Relaxed crystal structures

Ba3Hg3Bi4 (I-43d), relaxed in r2SCAN+rVV10:
{"group": "I-43d", "cell": {"a": 11.009}, "sites": [["Ba", "12a", 0.375, 0, 0.25], ["Hg", "12b", 0.875, 0, 0.25], ["Bi", "16c", 0.0837, 0.0837, 0.0837]]}

Ba2Ca2Bi3 (Fdd2), relaxed in r2SCAN+rVV10:
{"group": "Fdd2", "cell": {"a": 14.044, "b": 14.618, "c": 10.099}, "sites": [["Ba", "16b", 0.124, 0.9479, 0.07], ["Ca", "16b", 0.8011, 0.1276, 0.4265], ["Bi", "8a", 0, 0, 0.3913], ["Bi", "16b", 0.321, 0.0559, 0.2367]]}

Na4BaBi2 (R-3m), relaxed in r2SCAN+rVV10:
{"group": "R-3m", "cell": {"a": 5.356, "c": 27.536}, "sites": [["Na", "6c", 0, 0, 0.1379], ["Na", "6c", 0, 0, 0.4188], ["Ba", "3a", 0, 0, 0], ["Bi", "6c", 0, 0, 0.2551]]}

Ba3Pd4Bi4 (Immm), relaxed in r2SCAN+rVV10:
{"group": "Immm", "cell": {"a": 4.822, "b": 4.839, "c": 27.271}, "sites": [["Ba", "2a", 0, 0, 0], ["Ba", "4j", 0.5, 0, 0.1525], ["Pd", "4i", 0, 0, 0.2493], ["Pd", "4j", 0.5, 0, 0.3992], ["Bi", "4i", 0, 0, 0.4437], ["Bi", "4j", 0.5, 0, 0.2996]]}

Ba3Pd2Bi7 (Cmmm), relaxed in r2SCAN+rVV10:
{"group": "Cmmm", "cell": {"a": 5.113, "b": 29.48, "c": 5.028}, "sites": [["Ba", "2a", 0, 0, 0], ["Ba", "4j", 0, 0.3167, 0.5], ["Pd", "4i", 0, 0.1269, 0], ["Bi", "2c", 0.5, 0, 0.5], ["Bi", "4i", 0, 0.2208, 0], ["Bi", "4i", 0, 0.4121, 0], ["Bi", "4j", 0, 0.0865, 0.5]]}

Ba3Pd4Bi4 (Immm), relaxed in r2SCAN+rVV10:
{"group": "Immm", "cell": {"a": 15.91, "b": 7.476, "c": 5.027}, "sites": [["Ba", "2d", 0.5, 0, 0.5], ["Ba", "4e", 0.1313, 0, 0], ["Pd", "8n", 0.3274, 0.1853, 0], ["Bi", "4f", 0.2205, 0.5, 0], ["Bi", "4h", 0, 0.2009, 0.5]]}
